Relaxed surfaces of Pt2InBi (P-6m2)

Miller indices refer to the conventional cell with roughly a = 4.3 Å, c = 5.5 Å. A slab's termination, or an adsorbate's site, needn't be the most stable one. Unless it was free, the lattice is the bulk crystal's, which may come from another functional.

A (10-10) slab (2 Bi, 2 In and 4 Pt atoms), relaxed in RPBE with the first 4 atoms held:
8
Lattice="4.3324 0 0 0 5.5935 0 0 0 20.7132" pbc="T T F"
Bi 0 2.797 6.115
Pt 2.166 1.35 7.308
Pt 2.166 4.243 7.308
In 0 0 8.481
Bi 2.166 2.797 9.756
Pt 0 1.398 10.969
Pt 0 4.195 10.969
In 2.166 0 11.887

A (10-10) slab with O added as an adsorbate (4 Bi, 4 In, 1 O and 8 Pt atoms), relaxed in RPBE with the first 8 atoms held:
17
Lattice="4.3324 5.5935 0 -4.3324 5.5935 0 0 0 20.7132" pbc="T T F"
In -2.166 5.593 6.339
In 2.166 5.593 6.339
Pt 0 1.401 7.253
Pt 0 4.192 7.253
Pt 0 6.995 7.253
Pt 0 9.786 7.253
Bi -2.166 2.797 8.481
Bi 2.166 2.797 8.481
In -0.007 0.089 9.747
In -0.006 5.614 9.718
Pt -2.121 4.269 10.932
Pt 2.111 4.269 10.929
Pt -2.236 6.988 10.934
Pt 2.222 6.991 10.939
O 0.002 7.026 11.726
Bi -0.005 2.754 12.088
Bi -0.006 9.057 12.361

A (10-10) slab with O added as an adsorbate (4 Bi, 4 In, 1 O and 8 Pt atoms), relaxed in RPBE with the first 8 atoms held:
17
Lattice="4.3324 5.5935 0 -4.3324 5.5935 0 0 0 20.7132" pbc="T T F"
In -2.166 5.593 6.339
In 2.166 5.593 6.339
Pt 0 1.401 7.253
Pt 0 4.192 7.253
Pt 0 6.995 7.253
Pt 0 9.786 7.253
Bi -2.166 2.797 8.481
Bi 2.166 2.797 8.481
In 0.059 5.593 9.731
In 4.273 5.593 9.731
Pt -2.166 4.204 10.899
Pt -2.166 6.983 10.899
Pt 2.166 4.224 10.963
Pt 2.166 6.963 10.963
Bi 0 2.797 12.178
Bi 0 8.39 12.178
O -2.166 5.593 12.39

A (10-10) slab with O added as an adsorbate (4 Bi, 4 In, 1 O and 8 Pt atoms), relaxed in RPBE with the first 8 atoms held:
17
Lattice="4.3324 5.5935 0 -4.3324 5.5935 0 0 0 20.7132" pbc="T T F"
In -2.166 5.593 6.339
In 2.166 5.593 6.339
Pt 0 1.401 7.253
Pt 0 4.192 7.253
Pt 0 6.995 7.253
Pt 0 9.786 7.253
Bi -2.166 2.797 8.481
Bi 2.166 2.797 8.481
In 4.216 5.66 9.725
In -0.073 5.672 9.758
Pt -2.335 4.297 10.81
Pt -2.226 7.03 10.9
Pt 2.073 4.338 10.96
Pt 2.1 7.045 10.995
Bi -0.059 8.546 12.142
Bi -0.004 2.945 12.375
O -3.194 6.8 12.77

A (10-10) slab with O added as an adsorbate (4 Bi, 4 In, 1 O and 8 Pt atoms), relaxed in RPBE with the first 8 atoms held:
17
Lattice="4.3324 5.5935 0 -4.3324 5.5935 0 0 0 20.7132" pbc="T T F"
Bi 0 2.797 6.115
Bi 0 8.39 6.115
Pt -2.166 4.243 7.308
Pt 2.166 4.243 7.308
Pt -2.166 6.944 7.308
Pt 2.166 6.944 7.308
In 0 0 8.481
In 0 5.593 8.481
Bi 2.166 2.828 9.734
Bi 2.166 8.293 9.789
Pt 0.062 1.405 10.968
Pt 0.019 4.216 10.958
Pt -0.062 6.998 10.968
Pt -0.019 9.809 10.958
In 2.166 5.656 11.823
O -2.166 7.092 11.951
In -2.166 5.032 12.428

A (10-10) slab (4 Bi, 4 In and 8 Pt atoms), relaxed in RPBE with the first 8 atoms held:
16
Lattice="4.3324 5.5935 0 -4.3324 5.5935 0 0 0 20.7132" pbc="T T F"
In -2.166 5.593 6.339
In 2.166 5.593 6.339
Pt 0 1.401 7.253
Pt 0 4.192 7.253
Pt 0 6.995 7.253
Pt 0 9.786 7.253
Bi -2.166 2.797 8.481
Bi 2.166 2.797 8.481
In 0 5.595 9.778
In 0 11.184 9.781
Pt -2.165 4.236 10.913
Pt 2.164 4.236 10.913
Pt -2.169 6.957 10.91
Pt 2.168 6.957 10.91
Bi -0.001 2.798 12.122
Bi -0.001 8.388 12.12

A (10-10) slab with OH added as an adsorbate (4 Bi, 1 H, 4 In, 1 O and 8 Pt atoms), relaxed in RPBE with the first 8 atoms held:
18
Lattice="4.3324 5.5935 0 -4.3324 5.5935 0 0 0 20.7132" pbc="T T F"
Bi 0 2.797 6.115
Bi 0 8.39 6.115
Pt -2.166 4.243 7.308
Pt 2.166 4.243 7.308
Pt -2.166 6.944 7.308
Pt 2.166 6.944 7.308
In 0 0 8.481
In 0 5.593 8.481
Bi 2.168 2.818 9.777
Bi 2.168 8.369 9.777
Pt 0.023 4.212 10.94
Pt 0.023 6.975 10.94
Pt -0.021 1.379 10.951
Pt -0.021 9.808 10.951
In -2.159 5.593 11.886
In 2.16 5.593 12.151
O 1.971 5.593 14.191
H 2.831 5.593 14.641

A (10-10) slab with OH added as an adsorbate (4 Bi, 1 H, 4 In, 1 O and 8 Pt atoms), relaxed in RPBE with the first 8 atoms held:
18
Lattice="4.3324 5.5935 0 -4.3324 5.5935 0 0 0 20.7132" pbc="T T F"
In -2.166 5.593 6.339
In 2.166 5.593 6.339
Pt 0 1.401 7.253
Pt 0 4.192 7.253
Pt 0 6.995 7.253
Pt 0 9.786 7.253
Bi -2.166 2.797 8.481
Bi 2.166 2.797 8.481
In -0.002 0.01 9.73
In -0.003 5.582 9.73
Pt -2.242 4.254 10.945
Pt 2.09 6.931 10.942
Pt 2.242 4.251 10.954
Pt -2.092 6.935 10.954
Bi -0.017 2.795 12.036
Bi 0.003 8.389 12.172
O -0.218 2.782 14.176
H 0.661 2.764 14.594
